Relaxed surfaces of CaSnB2O6 (R-3)

Miller indices refer to the conventional cell with roughly a = 4.9 Å, c = 16.1 Å. A slab's termination, or an adsorbate's site, needn't be the most stable one. Unless it was free, the lattice is the bulk crystal's, which may come from another functional.

A (10-14) slab with NH3 added as an adsorbate (B12Ca6H3NO36Sn6), relaxed in r2SCAN with the first 20 atoms held:
64
Lattice="4.8675 7.7719 0 -4.8675 7.7719 0 0 0 22.7548" pbc="T T F"
O 0.955 3.584 6.502
O -0.465 7.351 6.484
O 4.392 7.358 6.481
O 0.956 11.352 6.501
B 0.052 0.641 7.064
O -1.277 4.242 7.138
Ca -2.407 6.405 7.131
Ca 2.456 6.405 7.126
B 0.055 8.41 7.067
O -3.399 8.59 7.096
O 1.47 8.59 7.104
O -1.277 12.011 7.131
B 0.103 4.3 7.302
B 0.103 12.071 7.297
Sn -2.42 10.338 7.39
Sn 2.448 10.339 7.393
O -0.688 1.59 7.825
O -0.691 9.357 7.823
O 0.648 5.163 8.232
O 0.646 12.937 8.226
O -2.982 10.548 9.307
O 1.856 10.557 9.308
O -1.658 6.582 9.402
O 3.2 6.567 9.362
Ca 0.007 1.678 10.118
Sn -0.009 5.567 10.131
O -3.82 7.334 10.077
O 1.049 7.332 10.087
B 2.419 7.373 10.14
B -2.422 11.526 10.107
B 2.43 11.526 10.11
Sn -0.006 13.348 10.12
O -1.067 3.802 10.182
B -2.449 7.373 10.199
Ca -0.045 9.439 10.152
O -1.054 11.582 10.177
O 1.647 4.553 10.873
O 3.009 8.334 10.943
O 1.643 12.337 10.88
O -1.88 8.298 11.045
O -0.679 13.732 12.028
O -0.577 5.898 12.079
O 0.691 1.8 12.359
O 0.739 9.568 12.422
Sn 2.451 8.582 12.853
B -0.089 14.587 12.937
B -0.063 6.817 12.979
Sn -2.47 8.59 12.996
Ca -2.477 4.735 13.085
Ca 2.399 4.709 13.06
O -3.584 6.841 13.075
O 1.324 6.899 13.138
O -1.417 10.35 13.09
O -1.437 2.572 13.159
B -0.021 2.69 13.182
B -0.016 10.509 13.182
O -0.917 7.529 13.765
O 3.969 7.584 13.75
O 0.52 11.526 13.832
O 0.579 3.619 13.926
H 1.356 2.193 15.061
N -3.141 9.006 15.083
H -3.891 8.366 15.333
H -2.373 8.926 15.739
